Relaxed structures: R-3c TeO3(11-20) on P3121 Te(10-10)

3 cells of TeO3(11-20) on 4 of Te(10-10), with [1-102] along [1-210]; the film is strained by +0.9% and −4.5% in the plane and +1.7% along its normal. The learned potential PET-MAD placed the film on the substrate, for up to three pairs of terminations. DFT then relaxed up to 6 Å on each side of the interface, with the rest of the substrate held and the rest of the film rigid, and the same atoms of each slab alone.

The strained slab of R-3c TeO3(11-20) alone (144 O and 48 Te atoms), relaxed in r2SCAN+rVV10:
192
Lattice="8.9331 0 0 0 11.9007 0 0 0 34.56" pbc="T T F"
O 7.386 4.047 6.919
O 1.843 11.266 7.019
O 6.497 5.312 7.258
O 2.308 9.059 7.269
O 2.853 10.43 7.413
O 0.443 1.615 7.569
O 2.04 6.609 7.671
O 8.05 10.986 7.737
O 4.953 3 7.784
O 4.83 8.572 8.205
Te 6.635 9.881 8.387
Te 0.609 0.084 8.508
Te 3.344 1.854 8.483
Te 0.262 5.695 8.501
Te 3.201 7.791 8.486
Te 6.395 3.864 8.572
O 5.716 11.312 9.227
O 7.004 2.233 9.331
O 2.753 3.465 9.304
O 4.006 6.248 9.339
O 8.693 7.393 9.259
O 0.994 10.239 9.397
O 2.109 0.739 9.508
O 7.806 4.773 9.497
O 4.442 1.476 10.025
O 8.443 0.278 10.116
O 5.362 4.242 10.14
O 1.332 5.434 10.065
O 7.277 9.42 10.114
O 2.447 8.191 10.153
O 0.45 2.828 10.332
O 6.322 6.907 10.305
O 3.511 10.617 10.323
Te 7.881 1.842 10.99
Te 1.9 3.863 10.994
Te 4.864 5.85 10.994
Te 7.859 7.82 10.987
Te 1.892 9.827 10.997
Te 4.896 11.779 10.959
O 6.385 0.84 11.647
O 3.36 4.881 11.672
O 0.414 8.794 11.656
O 2.495 2.298 11.886
O 7.298 3.415 11.899
O 8.419 6.247 11.883
O 4.329 7.43 11.899
O 5.465 10.214 11.891
O 1.38 11.394 11.918
O 3.949 0.303 12.576
O 8.794 1.465 12.633
O 0.963 4.262 12.614
O 5.819 5.437 12.608
O 6.931 8.231 12.607
O 2.819 9.389 12.621
O 4.886 2.866 12.822
O 1.905 6.83 12.822
O 7.875 10.788 12.821
Te 3.398 1.874 13.516
Te 6.376 3.856 13.515
Te 0.42 5.841 13.516
Te 3.398 7.823 13.515
Te 6.376 9.808 13.516
Te 0.42 11.789 13.515
O 1.909 0.88 14.211
O 7.864 4.847 14.211
O 4.887 8.814 14.211
O 6.896 2.234 14.389
O 2.878 3.496 14.391
O 3.918 6.201 14.389
O 8.833 7.463 14.391
O 0.941 10.168 14.389
O 5.855 11.43 14.391
O 8.389 0.253 15.124
O 4.365 1.511 15.123
O 5.411 4.22 15.124
O 1.388 5.478 15.123
O 2.433 8.187 15.124
O 7.343 9.445 15.123
O 0.42 2.867 15.302
O 6.376 6.834 15.302
O 3.398 10.801 15.302
Te 7.865 1.874 15.999
Te 1.909 3.856 15.997
Te 4.887 5.841 15.999
Te 7.865 7.823 15.997
Te 1.909 9.808 15.999
Te 4.887 11.789 15.997
O 6.376 0.88 16.693
O 3.398 4.847 16.693
O 0.42 8.814 16.693
O 2.429 2.234 16.872
O 7.344 3.496 16.874
O 8.385 6.201 16.872
O 4.367 7.463 16.874
O 5.407 10.168 16.872
O 1.389 11.43 16.874
O 3.922 0.253 17.606
O 8.832 1.511 17.606
O 0.945 4.22 17.606
O 5.854 5.478 17.606
O 6.9 8.187 17.606
O 2.877 9.445 17.606
O 4.887 2.867 17.785
O 1.909 6.834 17.785
O 7.865 10.801 17.785
Te 3.398 1.874 18.481
Te 6.376 3.856 18.48
Te 0.42 5.841 18.481
Te 3.398 7.823 18.48
Te 6.376 9.808 18.481
Te 0.42 11.789 18.48
O 1.909 0.88 19.176
O 7.864 4.847 19.176
O 4.887 8.814 19.176
O 6.896 2.234 19.354
O 2.878 3.496 19.356
O 3.918 6.201 19.354
O 8.833 7.463 19.356
O 0.941 10.168 19.354
O 5.855 11.43 19.356
O 8.389 0.253 20.089
O 4.365 1.511 20.088
O 5.411 4.22 20.089
O 1.388 5.478 20.088
O 2.433 8.187 20.089
O 7.343 9.445 20.088
O 0.42 2.867 20.267
O 6.376 6.834 20.267
O 3.398 10.801 20.267
Te 7.865 1.874 20.964
Te 1.909 3.856 20.962
Te 4.887 5.841 20.964
Te 7.865 7.823 20.962
Te 1.909 9.808 20.964
Te 4.887 11.789 20.962
O 6.376 0.882 21.69
O 3.398 4.849 21.69
O 0.42 8.816 21.69
O 2.462 2.256 21.86
O 7.323 3.474 21.875
O 8.418 6.223 21.86
O 4.345 7.441 21.875
O 5.44 10.19 21.86
O 1.367 11.408 21.875
O 3.961 0.278 22.617
O 8.787 1.484 22.618
O 0.983 4.245 22.617
O 5.809 5.451 22.618
O 6.938 8.212 22.617
O 2.831 9.418 22.618
O 4.898 2.865 22.822
O 1.92 6.832 22.822
O 7.875 10.799 22.822
Te 3.396 1.875 23.494
Te 6.381 3.86 23.501
Te 0.418 5.842 23.494
Te 3.404 7.827 23.501
Te 6.373 9.809 23.494
Te 0.426 11.794 23.501
O 1.895 0.907 24.201
O 7.85 4.874 24.201
O 4.872 8.84 24.201
O 6.904 2.24 24.403
O 2.885 3.5 24.361
O 3.927 6.206 24.403
O 8.84 7.467 24.361
O 0.949 10.173 24.403
O 5.862 11.434 24.361
O 0.41 2.915 25.125
O 6.365 6.882 25.125
O 3.388 10.849 25.125
O 8.524 0.269 25.244
O 4.228 1.523 25.215
O 5.546 4.236 25.244
O 1.25 5.49 25.215
O 2.569 8.203 25.244
O 7.205 9.457 25.215
Te 7.877 1.896 26.021
Te 1.858 3.821 25.956
Te 4.899 5.863 26.021
Te 7.813 7.788 25.956
Te 1.921 9.83 26.021
Te 4.835 11.755 25.956
O 6.295 0.774 26.718
O 3.317 4.741 26.718
O 0.339 8.708 26.718
O 1.87 2.452 27.374
O 7.825 6.419 27.374
O 4.848 10.386 27.374
O 0.97 3.675 27.696
O 6.926 7.642 27.696
O 3.948 11.608 27.696

The interface (144 O and 120 Te atoms), relaxed in r2SCAN+rVV10:
264
Lattice="8.9331 0 0 0 11.9007 0 0 0 57.6" pbc="T T F"
Te 2.749 5.838 7.055
Te 7.215 5.838 7.055
Te 2.749 11.788 7.055
Te 7.215 11.788 7.055
Te 1.069 1.902 7.968
Te 5.535 1.902 7.968
Te 1.069 7.852 7.968
Te 5.535 7.852 7.968
Te 2.817 3.876 9.079
Te 7.284 3.876 9.079
Te 2.817 9.826 9.079
Te 7.284 9.826 9.079
Te 0.573 5.936 10.975
Te 5.039 5.936 10.975
Te 0.573 11.886 10.975
Te 5.039 11.886 10.975
Te 3.282 1.983 11.989
Te 7.748 1.983 11.989
Te 3.282 7.934 11.989
Te 7.748 7.934 11.989
Te 0.592 3.967 13.015
Te 5.059 3.967 13.015
Te 0.592 9.917 13.015
Te 5.059 9.917 13.015
Te 2.826 0 14.831
Te 7.292 0 14.831
Te 2.826 5.95 14.831
Te 7.292 5.95 14.831
Te 1.048 1.983 15.857
Te 5.515 1.983 15.857
Te 1.048 7.934 15.857
Te 5.515 7.934 15.857
Te 2.826 3.967 16.883
Te 7.292 3.967 16.883
Te 2.826 9.917 16.883
Te 7.292 9.917 16.883
Te 0.592 0 18.699
Te 5.059 0 18.699
Te 0.592 5.95 18.699
Te 5.059 5.95 18.699
Te 3.282 1.983 19.725
Te 7.748 1.983 19.725
Te 3.282 7.934 19.725
Te 7.748 7.934 19.725
Te 0.592 3.967 20.751
Te 5.059 3.967 20.751
Te 0.592 9.917 20.751
Te 5.059 9.917 20.751
Te 2.826 0 22.567
Te 7.292 0 22.567
Te 2.826 5.95 22.567
Te 7.292 5.95 22.567
Te 1.048 1.983 23.593
Te 5.515 1.983 23.593
Te 1.048 7.934 23.593
Te 5.515 7.934 23.593
Te 2.786 3.946 24.583
Te 7.315 9.962 24.643
Te 2.744 9.935 24.652
Te 7.273 3.981 24.753
Te 5.114 6.241 26.2
Te 4.912 11.806 26.302
Te 8.734 0.435 26.823
Te 0.502 6.179 26.869
Te 3.262 7.954 27.314
Te 2.955 1.469 27.411
Te 7.777 2.832 27.617
Te 5.011 9.91 28.341
Te 4.759 3.665 28.445
O 2.766 3.897 28.841
Te 7.889 8.22 28.931
Te 1.675 5.467 29.318
Te 0.855 10.971 29.368
O 0.351 4.452 30.088
O 0.533 7.672 30.083
O 5.24 3.742 30.248
O 1.012 0.708 30.288
O 6.981 8.701 30.606
O 2.008 9.995 30.675
O 3.021 7.569 30.938
O 6.15 11.387 30.854
Te 4.575 0.47 31.563
Te 1.551 2.36 31.611
Te 7.288 4.487 31.643
Te 1.513 8.434 31.645
Te 7.615 10.353 31.551
Te 4.516 6.437 31.655
O 3.002 1.454 32.329
O 6.928 2.806 32.442
O 2.219 4.027 32.446
O 3.978 10.794 32.434
O 8.141 0.065 32.503
O 0.998 6.787 32.484
O 5.123 8.022 32.468
O 0.066 9.307 32.468
O 6.003 5.47 32.56
O 8.468 4.803 33.145
O 6.605 9.959 33.145
O 5.473 0.856 33.2
O 0.598 2.071 33.246
O 3.568 6.048 33.242
O 2.524 8.798 33.236
O 4.558 3.426 33.442
O 7.527 7.377 33.442
O 1.578 11.374 33.448
Te 0.082 0.456 34.133
Te 6.035 2.421 34.131
Te 3.05 4.417 34.112
Te 0.08 6.372 34.109
Te 6.059 8.409 34.103
Te 3.072 10.378 34.106
O 7.512 1.436 34.805
O 1.549 5.373 34.801
O 4.575 9.408 34.77
O 3.623 0.056 35.013
O 2.506 2.837 35.019
O 6.61 4.005 35.006
O 5.478 6.837 35.02
O 0.642 7.949 35.021
O 8.463 10.776 35.025
O 1.017 0.858 35.747
O 5.096 2.032 35.741
O 4.002 4.83 35.722
O 8.073 5.986 35.73
O 6.978 8.8 35.732
O 2.138 9.96 35.732
O 0.081 3.418 35.946
O 3.064 7.393 35.947
O 6.04 11.363 35.947
Te 4.552 0.451 36.64
Te 1.575 2.436 36.641
Te 7.53 4.418 36.64
Te 4.552 6.403 36.641
Te 1.575 8.385 36.64
Te 7.53 10.37 36.641
O 3.064 1.442 37.336
O 6.041 5.409 37.336
O 0.086 9.376 37.336
O 8.05 0.091 37.516
O 7.01 2.797 37.514
O 2.095 4.058 37.516
O 1.054 6.764 37.514
O 5.073 8.025 37.516
O 4.032 10.731 37.514
O 5.517 0.815 38.249
O 0.607 2.074 38.248
O 8.495 4.782 38.249
O 3.585 6.04 38.248
O 2.539 8.749 38.249
O 6.563 10.007 38.248
O 4.552 3.429 38.427
O 7.53 7.396 38.427
O 1.574 11.363 38.427
Te 0.086 0.451 39.122
Te 6.041 2.436 39.124
Te 3.063 4.418 39.122
Te 0.086 6.403 39.124
Te 6.041 8.385 39.122
Te 3.063 10.37 39.124
O 7.53 1.442 39.818
O 1.575 5.409 39.818
O 4.552 9.376 39.818
O 3.584 0.091 39.999
O 2.543 2.797 39.997
O 6.562 4.058 39.999
O 5.521 6.764 39.997
O 0.606 8.025 39.999
O 8.499 10.731 39.997
O 1.05 0.815 40.731
O 5.074 2.074 40.731
O 4.028 4.782 40.731
O 8.052 6.04 40.731
O 7.006 8.749 40.731
O 2.096 10.007 40.731
O 0.086 3.429 40.91
O 3.063 7.396 40.91
O 6.041 11.363 40.91
Te 4.552 0.451 41.605
Te 1.575 2.436 41.606
Te 7.53 4.418 41.605
Te 4.552 6.403 41.606
Te 1.575 8.385 41.605
Te 7.53 10.37 41.606
O 3.064 1.442 42.301
O 6.041 5.409 42.301
O 0.086 9.376 42.301
O 8.05 0.091 42.481
O 7.01 2.797 42.479
O 2.095 4.058 42.481
O 1.054 6.764 42.479
O 5.073 8.025 42.481
O 4.032 10.731 42.479
O 5.517 0.815 43.214
O 0.607 2.074 43.213
O 8.495 4.782 43.214
O 3.585 6.04 43.213
O 2.539 8.749 43.214
O 6.563 10.007 43.213
O 4.552 3.429 43.392
O 7.53 7.396 43.392
O 1.574 11.363 43.392
Te 0.086 0.451 44.087
Te 6.041 2.436 44.089
Te 3.063 4.418 44.087
Te 0.086 6.403 44.089
Te 6.041 8.385 44.087
Te 3.063 10.37 44.089
O 7.53 1.445 44.813
O 1.575 5.412 44.813
O 4.553 9.379 44.813
O 3.618 0.074 44.993
O 2.506 2.818 44.995
O 6.595 4.041 44.993
O 5.483 6.785 44.995
O 0.64 8.008 44.993
O 8.461 10.752 44.995
O 1.008 0.826 45.743
O 5.117 2.066 45.741
O 3.986 4.793 45.743
O 8.095 6.033 45.741
O 6.963 8.759 45.743
O 2.14 10 45.741
O 0.085 3.431 45.942
O 3.063 7.398 45.942
O 6.041 11.365 45.942
Te 4.56 0.476 46.624
Te 1.565 2.415 46.627
Te 7.537 4.443 46.624
Te 4.543 6.382 46.627
Te 1.582 8.41 46.624
Te 7.52 10.349 46.627
O 3.066 1.45 47.326
O 6.044 5.417 47.326
O 0.088 9.384 47.326
O 8.026 0.073 47.488
O 7.035 2.819 47.491
O 2.07 4.04 47.488
O 1.079 6.786 47.491
O 5.048 8.007 47.488
O 4.057 10.753 47.491
O 4.559 3.437 48.256
O 7.537 7.404 48.256
O 1.581 11.371 48.256
O 5.397 0.86 48.359
O 0.725 2.031 48.358
O 8.375 4.827 48.359
O 3.702 5.998 48.358
O 2.419 8.794 48.359
O 6.68 9.964 48.358
Te 0.067 0.363 49.106
Te 6.061 2.521 49.108
Te 3.045 4.33 49.106
Te 0.105 6.488 49.108
Te 6.022 8.297 49.106
Te 3.083 10.455 49.108
O 7.532 1.444 49.812
O 1.577 5.411 49.812
O 4.554 9.378 49.812
O 3.043 3.281 50.554
O 6.036 3.542 50.575
O 6.021 7.248 50.554
O 0.081 7.509 50.575
O 0.065 11.215 50.554
O 3.058 11.476 50.575

The strained slab of R-3c TeO3(11-20) alone (144 O and 48 Te atoms), relaxed in r2SCAN+rVV10:
192
Lattice="8.9331 0 0 0 11.9007 0 0 0 33.6" pbc="T T F"
O 1.472 1.235 6.661
O 4.557 1.547 6.654
O 4.451 5.203 6.661
O 7.535 5.512 6.654
O 7.429 9.169 6.661
O 1.58 9.48 6.653
O 0.043 3.379 7.408
O 3.021 7.347 7.409
O 5.999 11.314 7.408
Te 4.529 0.488 8.078
Te 1.51 2.301 8.079
Te 7.507 4.454 8.079
Te 4.488 6.269 8.079
Te 1.552 8.422 8.078
Te 7.465 10.236 8.079
O 6.832 2.807 8.838
O 2.184 3.949 8.841
O 0.876 6.776 8.838
O 5.161 7.917 8.841
O 3.853 10.742 8.838
O 8.139 11.883 8.84
O 3.02 1.396 8.91
O 5.999 5.364 8.91
O 0.043 9.331 8.91
O 5.487 0.802 9.691
O 0.552 1.989 9.692
O 8.465 4.768 9.692
O 3.531 5.957 9.693
O 2.509 8.736 9.691
O 6.508 9.923 9.693
O 4.509 3.38 9.894
O 7.486 7.346 9.895
O 1.531 11.313 9.893
Te 0.034 0.385 10.555
Te 6.005 2.405 10.555
Te 3.012 4.353 10.555
Te 0.049 6.372 10.555
Te 5.989 8.32 10.556
Te 3.027 10.339 10.555
O 7.486 1.395 11.216
O 1.53 5.362 11.216
O 4.508 9.329 11.217
O 3.588 0.006 11.456
O 2.454 2.785 11.457
O 6.566 3.972 11.456
O 5.43 6.752 11.457
O 0.611 7.939 11.456
O 8.408 10.718 11.457
O 0.965 0.81 12.183
O 5.074 1.982 12.182
O 3.943 4.776 12.183
O 8.052 5.949 12.183
O 6.921 8.743 12.183
O 2.096 9.916 12.182
O 0.043 3.379 12.39
O 3.021 7.346 12.39
O 5.999 11.313 12.39
Te 4.51 0.402 13.084
Te 1.532 2.387 13.085
Te 7.487 4.369 13.084
Te 4.51 6.354 13.085
Te 1.532 8.336 13.084
Te 7.487 10.321 13.085
O 3.021 1.393 13.779
O 5.999 5.36 13.779
O 0.043 9.327 13.779
O 8.008 0.042 13.96
O 6.967 2.748 13.958
O 2.052 4.009 13.96
O 1.012 6.715 13.958
O 5.03 7.976 13.96
O 3.989 10.682 13.958
O 5.474 0.766 14.692
O 0.565 2.025 14.692
O 8.452 4.733 14.692
O 3.542 5.991 14.692
O 2.496 8.7 14.692
O 6.52 9.958 14.692
O 4.51 3.38 14.871
O 7.487 7.347 14.871
O 1.532 11.314 14.871
Te 0.043 0.402 15.566
Te 5.998 2.387 15.567
Te 3.021 4.369 15.566
Te 0.043 6.354 15.567
Te 5.998 8.336 15.566
Te 3.021 10.321 15.567
O 7.487 1.393 16.262
O 1.532 5.36 16.262
O 4.51 9.327 16.262
O 3.541 0.042 16.442
O 2.501 2.748 16.44
O 6.519 4.009 16.442
O 5.478 6.715 16.44
O 0.564 7.976 16.442
O 8.456 10.682 16.44
O 1.008 0.766 17.175
O 5.031 2.025 17.174
O 3.985 4.733 17.175
O 8.009 5.991 17.174
O 6.963 8.7 17.175
O 2.053 9.958 17.174
O 0.043 3.38 17.353
O 3.021 7.347 17.353
O 5.998 11.314 17.353
Te 4.51 0.402 18.048
Te 1.532 2.387 18.05
Te 7.487 4.369 18.048
Te 4.51 6.354 18.05
Te 1.532 8.336 18.048
Te 7.487 10.321 18.05
O 3.021 1.393 18.744
O 5.999 5.36 18.744
O 0.043 9.327 18.744
O 8.008 0.042 18.925
O 6.967 2.748 18.923
O 2.052 4.009 18.925
O 1.012 6.715 18.923
O 5.03 7.976 18.925
O 3.989 10.682 18.923
O 5.474 0.766 19.657
O 0.565 2.025 19.657
O 8.452 4.733 19.657
O 3.542 5.991 19.657
O 2.496 8.7 19.657
O 6.52 9.958 19.657
O 4.51 3.38 19.836
O 7.487 7.347 19.836
O 1.532 11.314 19.836
Te 0.043 0.402 20.531
Te 5.998 2.387 20.532
Te 3.021 4.369 20.531
Te 0.043 6.354 20.532
Te 5.998 8.336 20.531
Te 3.021 10.321 20.532
O 7.488 1.396 21.256
O 1.532 5.363 21.256
O 4.51 9.33 21.256
O 3.575 0.025 21.436
O 2.463 2.769 21.438
O 6.553 3.992 21.436
O 5.441 6.736 21.438
O 0.597 7.959 21.436
O 8.418 10.703 21.438
O 0.965 0.777 22.186
O 5.075 2.017 22.185
O 3.943 4.744 22.186
O 8.052 5.984 22.185
O 6.92 8.71 22.186
O 2.097 9.951 22.185
O 0.043 3.382 22.386
O 3.021 7.349 22.386
O 5.998 11.316 22.386
Te 4.517 0.427 23.067
Te 1.522 2.366 23.07
Te 7.495 4.394 23.067
Te 4.5 6.333 23.07
Te 1.539 8.361 23.067
Te 7.478 10.3 23.07
O 3.023 1.401 23.77
O 6.001 5.368 23.77
O 0.046 9.335 23.77
O 7.983 0.024 23.932
O 6.992 2.77 23.934
O 2.028 3.991 23.932
O 1.036 6.737 23.934
O 5.005 7.958 23.932
O 4.014 10.704 23.934
O 4.516 3.388 24.7
O 7.494 7.355 24.7
O 1.539 11.322 24.7
O 5.354 0.811 24.802
O 0.682 1.982 24.801
O 8.332 4.778 24.802
O 3.659 5.949 24.801
O 2.376 8.745 24.802
O 6.637 9.915 24.801
Te 0.024 0.314 25.55
Te 3.002 4.281 25.55
Te 5.98 8.248 25.55
Te 6.018 2.472 25.552
Te 0.063 6.439 25.552
Te 3.04 10.406 25.552
O 7.489 1.395 26.255
O 1.534 5.362 26.255
O 4.512 9.329 26.255
O 3 3.232 26.997
O 5.993 3.493 27.019
O 5.978 7.199 26.997
O 0.038 7.46 27.019
O 0.022 11.165 26.997
O 3.016 11.427 27.019
